Relaxed structures from a DFT study of these cases:
- rutile TiO2 with 2 Mg for Ti and 2 O vacancies in 8 formula units; lowest arrangement found, stress-free
- anatase TiO2 with 2 Mg for Ti and 2 O vacancies in 8 formula units; lowest arrangement found, stress-free
- α-PbO2-type TiO2 with 2 Mg for Ti and 2 O vacancies in 8 formula units; lowest arrangement found, stress-free
- brookite TiO2 with 2 Mg for Ti and 2 O vacancies in 8 formula units; lowest arrangement found, stress-free

They can include metastable forms, forms that only their symmetry keeps from distorting, and reference structures, such as a clean host or a free molecule. Many lattices were held, and may come from another functional. Learned potentials proposed many of the starting structures, and made any amorphous part.

A crystal, started in the rutile structure (2 Mg, 14 O and 6 Ti atoms), loosely relaxed in PBEsol with the lattice free:
22
Lattice="4.6084 4.6733 -0.0339 4.5566 -4.6216 -0.0161 -4.5501 -0.0143 -6.0225" pbc="T T T"
Ti 4.662 0.081 -5.921
Mg 1.919 -2.001 -4.612
O 0.479 -0.631 -4.574
O 3.738 0.935 -4.566
O 0.993 3.737 -4.564
Ti 2.233 2.221 -4.306
O 1.359 -3.294 -3.067
O 3.179 -1.432 -3.101
O 1.336 1.356 -3.068
Ti 4.527 -0.136 -2.951
O 3.206 3.188 -3.001
Ti 0.067 -0.221 -2.821
Ti 2.292 -2.505 -1.821
O 5.519 -0.962 -1.659
O 3.718 -3.758 -1.565
O 3.694 0.896 -1.591
O 1.013 -0.959 -1.506
Ti 2.402 2.299 -1.359
Mg 5.018 0.312 -0.219
O 1.384 1.377 -0.064
O 6.341 1.75 -0.068
O 3.223 3.271 -0.067

A crystal, started in the rutile structure (2 Mg, 14 O and 6 Ti atoms), loosely relaxed in PBEsol with the lattice free:
22
Lattice="4.5911 4.4663 0.0179 4.7591 -4.6345 -0.0337 -4.6649 0.0507 -6.0213" pbc="T T T"
Ti 0.082 -0.15 -6.026
O -1.366 3.158 -5.895
O -3.263 1.256 -5.834
Mg 2.549 1.858 -4.783
Ti 2.48 -2.478 -4.543
O 0.959 -0.846 -4.489
O 3.993 0.609 -4.545
O -0.905 0.826 -4.455
O 1.532 1.69 -3.152
O 3.307 -1.464 -3.052
Ti 0.348 0.376 -3.125
O 1.516 -3.242 -3.047
Ti 4.534 0.033 -2.82
O 3.861 -3.71 -1.66
O 0.902 -0.806 -1.668
Ti 2.239 -2.179 -1.571
O 5.54 -0.95 -1.501
O 3.722 0.889 -1.545
Mg 2.202 2.225 -1.337
Ti 4.613 -4.543 -0.26
O 5.997 1.297 -0.195
O 3.261 -1.396 -0.133

A crystal, started in the rutile structure (2 Mg, 14 O and 6 Ti atoms), loosely relaxed in PBEsol with the lattice free:
22
Lattice="4.6531 4.5489 0.0319 4.648 -4.5437 -0.0273 -4.6534 -0.041 -6.0743" pbc="T T T"
O -1.513 -1.477 -6.049
O 1.399 1.267 -5.951
Ti 4.607 -0.168 -5.942
Mg 2.525 -2.737 -4.792
O -0.655 0.619 -4.48
O 3.749 0.843 -4.521
O 0.894 3.671 -4.487
Ti 2.384 2.249 -4.401
O 1.539 -2.834 -3.1
O 3.262 3.141 -3.061
Ti 4.918 0.406 -3.015
O 1.429 1.306 -3.041
Ti -0.146 0.141 -2.833
O 5.587 -0.857 -1.766
O 3.724 0.932 -1.738
O 3.627 -3.551 -1.568
O 0.83 -0.903 -1.462
Ti 2.206 2.285 -1.476
Ti 2.117 -2.323 -1.204
Mg 4.541 -0.029 -0.187
O 1.311 1.352 -0.16
O 3.2 3.169 -0.037

A crystal, started in the rutile structure (2 Mg, 14 O and 6 Ti atoms), relaxed in PBEsol with the lattice free:
22
Lattice="4.7018 4.6293 0.0556 4.5962 -4.5236 -0.0556 -4.649 -0.125 -6.0749" pbc="T T T"
O 1.178 -3.385 -6.065
O -1.513 -1.658 -5.97
O 1.316 1.134 -6.014
Ti -0.252 -0.271 -5.84
Ti 2.043 -2.514 -4.856
O 0.803 -1.023 -4.509
O -1.031 0.759 -4.512
Mg 2.544 1.725 -4.413
O 3.895 0.215 -4.212
O 1.446 -3.089 -3.014
Ti -0.036 -0.025 -2.874
O 1.299 1.272 -2.938
O 3.226 3.034 -2.927
Ti 4.728 0.428 -2.65
O 3.546 -3.64 -1.681
O 0.866 -1.026 -1.552
O 5.333 -0.934 -1.57
Ti 2.219 2.343 -1.614
O 3.58 0.874 -1.321
Ti 2.104 -2.424 -1.21
O 7.61 -1.43 -0.055
Mg 9.065 -0.034 -0.048

A crystal, started in the rutile structure (2 Mg, 14 O and 6 Ti atoms), relaxed in r2SCAN+rVV10 with the lattice free:
22
Lattice="4.6842 4.6032 0.0572 4.5905 -4.5099 -0.0529 -4.64 -0.1176 -6.089" pbc="T T T"
O 1.182 -3.373 -6.062
O -1.513 -1.645 -5.965
O 1.307 1.135 -6.023
Ti -0.251 -0.262 -5.852
Ti 2.05 -2.493 -4.86
O 0.803 -1.016 -4.517
O -1.025 0.769 -4.516
Mg 2.527 1.716 -4.426
O 3.864 0.193 -4.226
O 1.439 -3.087 -3.017
O 1.29 1.271 -2.958
Ti -0.042 -0.024 -2.878
O 3.212 3.016 -2.939
Ti 4.708 0.401 -2.668
O 3.549 -3.624 -1.666
O 5.312 -0.948 -1.566
Ti 2.21 2.325 -1.616
O 0.871 -1.013 -1.548
O 3.563 0.852 -1.335
Ti 2.105 -2.41 -1.212
O 7.602 -1.428 -0.067
Mg 9.051 -0.045 -0.04

A crystal, started in the rutile structure (2 Mg, 14 O and 6 Ti atoms), relaxed in LDA with the lattice free:
22
Lattice="4.6527 4.5679 0.0552 4.5539 -4.4696 -0.0524 -4.605 -0.1186 -6.03" pbc="T T T"
O 1.161 -3.321 -6.037
O 1.29 1.117 -5.963
O -1.48 -1.654 -5.914
Ti -0.236 -0.266 -5.804
Ti 2.035 -2.474 -4.816
O 0.812 -1.001 -4.464
O -1.031 0.743 -4.474
Mg 2.503 1.697 -4.381
O 3.847 0.211 -4.188
O 1.437 -3.041 -2.992
Ti -0.048 -0.047 -2.862
O 1.275 1.261 -2.915
O 3.233 2.954 -2.906
Ti 4.658 0.453 -2.63
O 3.503 -3.607 -1.67
O 5.281 -0.903 -1.564
Ti 2.18 2.304 -1.596
O 0.867 -1.009 -1.531
O 3.516 0.848 -1.286
Ti 2.092 -2.393 -1.197
O 7.544 -1.406 -0.056
Mg 8.982 -0.029 -0.049

A crystal, started in the columbite structure (MgTi3O7), loosely relaxed in PBEsol with the lattice free:
{"group": "Cc", "cell": {"a": 9.394, "b": 10.279, "c": 5.074, "beta": 96.73}, "sites": [["Mg", "4a", 0.2151, 0.3724, 0.2922], ["O", "4a", 0.106, 0.2788, 0.9577], ["O", "4a", 0.1116, 0.043, 0.8374], ["O", "4a", 0.1131, 0.4733, 0.5653], ["O", "4a", 0.1327, 0.2141, 0.4457], ["O", "4a", 0.354, 0.1984, 0.1075], ["O", "4a", 0.3655, 0.3506, 0.6314], ["O", "4a", 0.3775, 0.069, 0.6201], ["Ti", "4a", 0.0543, 0.1198, 0.1579], ["Ti", "4a", 0.2558, 0.181, 0.7573], ["Ti", "4a", 0.4865, 0.0894, 0.292]]}

A crystal, started in the columbite structure (2 Mg, 14 O and 6 Ti atoms), relaxed in PBEsol with the lattice free:
22
Lattice="-0.4169 -0.0483 5.0538 5.0593 5.2811 -0.4383 -4.617 4.9149 0.3304" pbc="T T T"
O -0.924 2.274 0.298
O -0.98 7.274 0.439
Mg 2.918 4.099 0.807
O -0.817 4.699 0.945
Ti 0.141 0.883 1.154
Mg -2.34 3.363 1.318
O 3.731 5.678 1.925
Ti -0.474 6.258 1.935
O 1.218 1.968 2.08
O -3.896 4.124 2.24
O 1.275 6.229 2.235
O -1.078 7.946 2.872
O -1.472 2.832 3.015
Ti 2.776 6.648 3.348
O -1.265 5.442 3.484
Ti 0.221 9.175 3.455
Ti -2.578 6.762 4.119
O 1.362 7.988 4.215
O 1.074 3.557 4.444
Ti -0.69 3.834 4.406
O 3.475 5.101 4.357
O -3.762 5.536 4.883

A crystal, started in the columbite structure (2 Mg, 14 O and 6 Ti atoms), loosely relaxed in r2SCAN+rVV10 with the lattice free:
22
Lattice="-0.3956 -0.0384 5.0499 5.0211 5.2348 -0.4098 -4.6202 4.9093 0.32" pbc="T T T"
O -0.932 2.257 0.303
O -1.014 7.268 0.449
Mg 2.856 4.073 0.857
O -0.857 4.676 0.951
Ti 0.153 0.876 1.152
Mg -2.345 3.309 1.325
Ti -0.483 6.234 1.919
O 3.723 5.622 1.97
O 1.22 1.987 2.063
O -3.862 4.124 2.241
O 1.275 6.194 2.192
O -1.1 7.917 2.884
O -1.468 2.821 3.017
Ti 2.747 6.591 3.38
O -1.263 5.437 3.484
Ti 0.214 9.135 3.484
Ti -2.563 6.786 4.095
O 1.331 7.918 4.249
O 1.073 3.573 4.444
Ti -0.693 3.834 4.404
O 3.458 5.054 4.401
O -3.753 5.538 4.851

A crystal, started in the columbite structure (2 Mg, 14 O and 6 Ti atoms), loosely relaxed in LDA with the lattice free:
22
Lattice="-0.3838 -0.0341 5.0017 4.9641 5.1716 -0.3948 -4.593 4.8745 0.3122" pbc="T T T"
O -0.933 2.239 0.301
O -1.014 7.203 0.45
Mg 2.815 4.019 0.875
O -0.863 4.637 0.945
Ti 0.154 0.866 1.125
Mg -2.343 3.275 1.308
Ti -0.494 6.179 1.911
O 1.212 1.973 2.038
O 3.678 5.555 1.962
O -3.845 4.093 2.214
O 1.256 6.142 2.18
O -1.121 7.837 2.88
O -1.441 2.8 2.981
Ti 2.713 6.52 3.359
O -1.268 5.386 3.46
Ti 0.201 9.066 3.465
Ti -2.543 6.756 4.045
O 1.313 7.835 4.195
O 1.073 3.53 4.405
Ti -0.688 3.802 4.362
O 3.418 5 4.37
O -3.736 5.487 4.795

A crystal, started in the brookite structure (MgTi3O7), loosely relaxed in PBEsol with the lattice free:
{"group": "P-1", "cell": {"a": 5.148, "b": 5.3, "c": 10.175, "alpha": 75.59, "beta": 87.0, "gamma": 89.69}, "sites": [["Mg", "2i", 0.273, 0.3659, 0.8228], ["O", "2i", 0.0509, 0.4388, 0.2543], ["O", "2i", 0.0597, 0.0699, 0.7449], ["O", "2i", 0.1986, 0.3662, 0.5284], ["O", "2i", 0.2481, 0.2601, 0.018], ["O", "2i", 0.3013, 0.8891, 0.4742], ["O", "2i", 0.4284, 0.8203, 0.2525], ["O", "2i", 0.4572, 0.7111, 0.7442], ["Ti", "2i", 0.144, 0.6311, 0.3728], ["Ti", "2i", 0.2334, 0.1716, 0.1893], ["Ti", "2i", 0.3546, 0.0145, 0.6252]]}

A crystal, started in the brookite structure (MgTi3O7), relaxed in PBEsol with the lattice free:
{"group": "P2_1", "cell": {"a": 5.147, "b": 5.297, "c": 10.059, "beta": 101.88}, "sites": [["Mg", "2a", 0.1856, 0.4949, 0.3232], ["O", "2a", 0.0352, 0.1263, 0.9692], ["O", "2a", 0.069, 0.3286, 0.7564], ["O", "2a", 0.1771, 0.8368, 0.7485], ["O", "2a", 0.2627, 0.5302, 0.5176], ["O", "2a", 0.3274, 0.1864, 0.2411], ["O", "2a", 0.4444, 0.7162, 0.247], ["O", "2a", 0.4587, 0.8818, 0.0231], ["Ti", "2a", 0.1675, 0.9365, 0.1239], ["Ti", "2a", 0.3287, 0.5353, 0.6889], ["Ti", "2a", 0.3306, 0.08, 0.8715]]}

A crystal, started in the brookite structure (MgTi3O7), loosely relaxed in r2SCAN+rVV10 with the lattice free:
{"group": "P2_1", "cell": {"a": 5.14, "b": 5.29, "c": 10.037, "beta": 101.83}, "sites": [["Mg", "2a", 0.1859, 0.4943, 0.3224], ["O", "2a", 0.0326, 0.1244, 0.9688], ["O", "2a", 0.0684, 0.328, 0.7557], ["O", "2a", 0.1741, 0.8358, 0.7484], ["O", "2a", 0.2619, 0.5319, 0.5158], ["O", "2a", 0.3296, 0.1878, 0.2409], ["O", "2a", 0.4442, 0.7156, 0.2476], ["O", "2a", 0.4611, 0.8835, 0.0235], ["Ti", "2a", 0.1671, 0.9371, 0.1243], ["Ti", "2a", 0.3273, 0.5356, 0.6874], ["Ti", "2a", 0.3311, 0.0789, 0.871]]}

A crystal, started in the brookite structure (MgTi3O7), loosely relaxed in LDA with the lattice free:
{"group": "P2_1", "cell": {"a": 5.088, "b": 5.231, "c": 10.006, "beta": 101.91}, "sites": [["Mg", "2a", 0.1858, 0.4964, 0.3232], ["O", "2a", 0.0358, 0.1284, 0.9692], ["O", "2a", 0.0667, 0.3262, 0.7552], ["O", "2a", 0.174, 0.8337, 0.7495], ["O", "2a", 0.2621, 0.5316, 0.5166], ["O", "2a", 0.3294, 0.1899, 0.2403], ["O", "2a", 0.4456, 0.717, 0.2477], ["O", "2a", 0.4588, 0.8792, 0.0237], ["Ti", "2a", 0.1671, 0.9372, 0.1243], ["Ti", "2a", 0.3276, 0.5344, 0.6882], ["Ti", "2a", 0.3311, 0.0791, 0.8717]]}
